Relaxed surfaces of Ti4N5 (I4/m)

Miller indices refer to the conventional cell with roughly a = 6.6 Å, c = 4.1 Å. A slab's termination, or an adsorbate's site, needn't be the most stable one. Unless it was free, the lattice is the bulk crystal's, which may come from another functional.

A (001) slab with H added as an adsorbate (1 H, 25 N and 20 Ti atoms), relaxed in r2SCAN with the first 27 atoms held:
46
Lattice="6.655 0 0 0 6.655 0 0 0 22.9664" pbc="T T F"
N 3.328 3.328 5.911
N 2.143 0.714 6.144
N 5.941 2.143 6.144
N 0.714 4.512 6.144
N 4.512 5.941 6.144
Ti 4.025 1.354 6.207
Ti 1.354 2.63 6.207
Ti 5.301 4.025 6.207
Ti 2.63 5.301 6.207
N 4.046 1.266 8.136
N 1.266 2.609 8.136
N 5.389 4.046 8.136
N 2.609 5.389 8.136
N 0 0 8.21
Ti 1.912 0.669 8.183
Ti 5.986 1.912 8.183
Ti 0.669 4.743 8.183
Ti 4.743 5.986 8.183
N 2.102 0.71 10.233
Ti 4.013 1.407 10.233
N 5.945 2.102 10.233
Ti 1.407 2.642 10.233
N 3.328 3.328 10.233
Ti 5.248 4.013 10.233
N 0.71 4.554 10.233
Ti 2.642 5.248 10.233
N 4.554 5.945 10.233
N 0 0 12.242
Ti 1.91 0.671 12.25
Ti 5.985 1.908 12.25
Ti 0.671 4.746 12.25
Ti 4.745 5.984 12.25
N 4.046 1.271 12.352
N 1.272 2.609 12.351
N 5.384 4.046 12.351
N 2.609 5.384 12.351
Ti 4.077 1.254 14.258
Ti 1.255 2.579 14.257
Ti 5.402 4.076 14.258
Ti 2.578 5.401 14.258
N 2.148 0.691 14.359
N 5.965 2.147 14.359
N 0.691 4.508 14.359
N 4.507 5.963 14.36
N 3.328 3.327 14.829
H 3.33 3.327 15.858

A (001) slab with H added as an adsorbate (1 H, 25 N and 20 Ti atoms), relaxed in r2SCAN with the first 27 atoms held:
46
Lattice="6.655 0 0 0 6.655 0 0 0 22.9664" pbc="T T F"
N 3.328 3.328 5.911
N 2.143 0.714 6.144
N 5.941 2.143 6.144
N 0.714 4.512 6.144
N 4.512 5.941 6.144
Ti 4.025 1.354 6.207
Ti 1.354 2.63 6.207
Ti 5.301 4.025 6.207
Ti 2.63 5.301 6.207
N 4.046 1.266 8.136
N 1.266 2.609 8.136
N 5.389 4.046 8.136
N 2.609 5.389 8.136
N 0 0 8.21
Ti 1.912 0.669 8.183
Ti 5.986 1.912 8.183
Ti 0.669 4.743 8.183
Ti 4.743 5.986 8.183
N 2.102 0.71 10.233
Ti 4.013 1.407 10.233
N 5.945 2.102 10.233
Ti 1.407 2.642 10.233
N 3.328 3.328 10.233
Ti 5.248 4.013 10.233
N 0.71 4.554 10.233
Ti 2.642 5.248 10.233
N 4.554 5.945 10.233
Ti 5.993 1.904 12.232
N 6.652 0.009 12.266
Ti 1.903 0.673 12.251
N 4.043 1.265 12.338
N 1.276 2.626 12.323
Ti 0.667 4.737 12.268
N 2.612 5.393 12.33
Ti 4.745 5.981 12.257
N 5.387 4.019 12.363
Ti 3.978 1.307 14.245
Ti 1.447 2.695 14.235
Ti 2.607 5.339 14.246
Ti 5.274 4.058 14.276
N 0.736 4.521 14.341
N 2.142 0.715 14.355
N 4.536 5.92 14.361
N 6.002 2.078 14.455
N 3.348 3.326 14.539
H 6.274 1.184 14.876

A (130) slab (25 N and 20 Ti atoms), relaxed in r2SCAN:
45
Lattice="4.1332 0 0 2.0666 10.5225 0 0 0 23.3358" pbc="T T F"
N 2.067 10.47 7.21
N 4.133 4.005 7.373
Ti 2.067 4.411 7.422
N 2.067 2.014 7.477
N 2.067 6.291 7.536
Ti 2.067 8.366 7.519
N 4.133 8.534 7.519
Ti 4.133 2.065 7.582
Ti 4.133 10.497 7.605
N 2.067 4.229 9.355
N 2.067 8.311 9.421
N 2.067 0.005 9.54
N 4.133 2.2 9.532
Ti 2.067 6.277 9.495
Ti 4.133 8.333 9.52
Ti 2.067 2.112 9.568
Ti 4.133 4.29 9.626
N 4.133 6.313 9.701
N 4.133 8.46 11.549
Ti 4.133 10.481 11.458
N 2.067 1.971 11.607
Ti 4.133 2.192 11.575
N 4.133 4.209 11.668
N 2.067 6.447 11.729
Ti 4.133 6.226 11.761
N 2.067 10.48 11.787
Ti 2.067 8.459 11.878
N 4.133 2.105 13.635
Ti 4.133 4.128 13.71
Ti 4.133 0.085 13.816
Ti 2.067 2.141 13.841
N 4.133 6.218 13.804
Ti 2.067 6.306 13.767
N 2.067 8.413 13.796
N 2.067 0.107 13.915
N 2.067 4.189 13.98
Ti 2.067 8.443 15.73
Ti 2.067 0.052 15.816
N 2.067 2.127 15.8
Ti 4.133 6.353 15.754
N 2.067 10.406 15.817
Ti 2.067 4.007 15.914
N 2.067 6.404 15.859
N 4.133 4.413 15.963
N 4.133 8.47 16.125

A (130) slab with H added as an adsorbate (1 H, 50 N and 40 Ti atoms), relaxed in r2SCAN with the first 54 atoms held:
91
Lattice="8.2664 0 0 2.0666 10.5225 0 0 0 23.3358" pbc="T T F"
N 2.067 10.47 5.96
N 6.2 10.47 5.96
N 4.133 4.005 6.123
N 8.266 4.005 6.123
N 2.067 2.014 6.227
N 6.2 2.014 6.227
Ti 2.067 4.411 6.172
Ti 6.2 4.411 6.172
Ti 4.133 2.065 6.332
Ti 8.266 2.065 6.332
N 2.067 6.291 6.286
N 6.2 6.291 6.286
Ti 2.067 8.366 6.269
Ti 6.2 8.366 6.269
N 4.133 8.534 6.269
N 8.266 8.534 6.269
Ti 4.133 10.497 6.355
Ti 8.266 10.497 6.355
N 2.067 4.229 8.105
N 6.2 4.229 8.105
Ti 2.067 6.277 8.245
Ti 6.2 6.277 8.245
N 2.067 8.311 8.171
N 6.2 8.311 8.171
N 2.067 0.005 8.29
N 6.2 0.005 8.29
Ti 2.067 2.112 8.318
Ti 6.2 2.112 8.318
N 4.133 2.2 8.282
N 8.266 2.2 8.282
Ti 4.133 8.333 8.27
Ti 8.266 8.333 8.27
Ti 4.133 4.29 8.376
Ti 8.266 4.29 8.376
N 4.133 6.313 8.451
N 8.266 6.313 8.451
Ti 4.133 10.481 10.208
Ti 8.266 10.481 10.208
Ti 4.133 2.192 10.325
Ti 8.266 2.192 10.325
N 4.133 8.46 10.299
N 8.266 8.46 10.299
N 2.067 1.971 10.357
N 6.2 1.971 10.357
N 4.133 4.209 10.418
N 8.266 4.209 10.418
Ti 4.133 6.226 10.511
Ti 8.266 6.226 10.511
N 2.067 6.447 10.479
N 6.2 6.447 10.479
N 2.067 10.48 10.537
N 6.2 10.48 10.537
Ti 2.067 8.459 10.628
Ti 6.2 8.459 10.628
N 4.129 2.106 12.4
N 8.279 2.103 12.413
Ti 4.127 4.132 12.443
Ti 8.274 4.122 12.445
Ti 2.073 2.131 12.478
Ti 6.196 2.142 12.537
Ti 2.062 6.325 12.507
Ti 6.202 6.313 12.512
Ti 4.122 0.078 12.566
Ti 8.273 0.084 12.563
N 4.134 6.227 12.556
N 8.261 6.212 12.555
N 2.038 8.405 12.552
N 6.216 8.41 12.551
N 2.062 0.097 12.651
N 6.201 0.124 12.667
N 2.064 4.191 12.71
N 6.198 4.186 12.723
Ti 8.247 6.328 14.503
Ti 4.138 6.364 14.498
Ti 1.985 8.425 14.48
Ti 6.242 8.435 14.477
Ti 6.19 0.141 14.564
N 6.182 2.119 14.561
Ti 6.173 4.027 14.642
Ti 2.038 4.126 14.634
N 2.07 6.364 14.625
N 6.205 6.377 14.622
N 2.082 10.392 14.582
N 6.214 10.39 14.58
Ti 4.101 10.452 14.568
N 2.213 2.12 14.667
N 4.141 4.403 14.702
N 8.3 4.374 14.702
H 3.226 2.103 14.853
N 8.276 8.414 14.87
N 4.147 8.46 14.869

A (130) slab with H added as an adsorbate (1 H, 50 N and 40 Ti atoms), relaxed in r2SCAN with the first 54 atoms held:
91
Lattice="8.2664 0 0 2.0666 10.5225 0 0 0 23.3358" pbc="T T F"
N 2.067 10.47 5.96
N 6.2 10.47 5.96
N 4.133 4.005 6.123
N 8.266 4.005 6.123
N 2.067 2.014 6.227
N 6.2 2.014 6.227
Ti 2.067 4.411 6.172
Ti 6.2 4.411 6.172
Ti 4.133 2.065 6.332
Ti 8.266 2.065 6.332
N 2.067 6.291 6.286
N 6.2 6.291 6.286
Ti 2.067 8.366 6.269
Ti 6.2 8.366 6.269
N 4.133 8.534 6.269
N 8.266 8.534 6.269
Ti 4.133 10.497 6.355
Ti 8.266 10.497 6.355
N 2.067 4.229 8.105
N 6.2 4.229 8.105
Ti 2.067 6.277 8.245
Ti 6.2 6.277 8.245
N 2.067 8.311 8.171
N 6.2 8.311 8.171
N 2.067 0.005 8.29
N 6.2 0.005 8.29
Ti 2.067 2.112 8.318
Ti 6.2 2.112 8.318
N 4.133 2.2 8.282
N 8.266 2.2 8.282
Ti 4.133 8.333 8.27
Ti 8.266 8.333 8.27
Ti 4.133 4.29 8.376
Ti 8.266 4.29 8.376
N 4.133 6.313 8.451
N 8.266 6.313 8.451
Ti 4.133 10.481 10.208
Ti 8.266 10.481 10.208
Ti 4.133 2.192 10.325
Ti 8.266 2.192 10.325
N 4.133 8.46 10.299
N 8.266 8.46 10.299
N 2.067 1.971 10.357
N 6.2 1.971 10.357
N 4.133 4.209 10.418
N 8.266 4.209 10.418
Ti 4.133 6.226 10.511
Ti 8.266 6.226 10.511
N 2.067 6.447 10.479
N 6.2 6.447 10.479
N 2.067 10.48 10.537
N 6.2 10.48 10.537
Ti 2.067 8.459 10.628
Ti 6.2 8.459 10.628
N 4.132 2.105 12.388
N 8.268 2.103 12.388
Ti 4.135 4.127 12.428
Ti 8.264 4.12 12.436
Ti 2.068 2.147 12.501
Ti 6.199 2.151 12.508
Ti 2.061 6.305 12.518
Ti 6.205 6.303 12.518
Ti 4.141 0.09 12.569
Ti 8.259 0.089 12.569
N 4.132 6.221 12.562
N 8.268 6.206 12.556
N 2.052 8.412 12.567
N 6.215 8.413 12.567
N 2.067 0.117 12.683
N 6.2 0.129 12.667
N 2.068 4.181 12.719
N 6.198 4.188 12.715
Ti 4.133 6.306 14.497
Ti 8.268 6.286 14.506
Ti 1.946 8.443 14.476
Ti 6.32 8.442 14.474
Ti 2.069 0.201 14.569
Ti 6.199 0.201 14.574
N 2.071 2.115 14.566
N 6.196 2.127 14.565
Ti 2.067 4.016 14.641
Ti 6.201 4.021 14.641
N 2.064 6.378 14.626
N 6.203 6.378 14.627
N 2.061 10.396 14.58
N 6.206 10.396 14.58
N 4.132 4.403 14.725
N 8.268 4.369 14.712
N 8.267 8.42 14.876
N 4.133 8.428 15.129
H 4.133 8.426 16.157
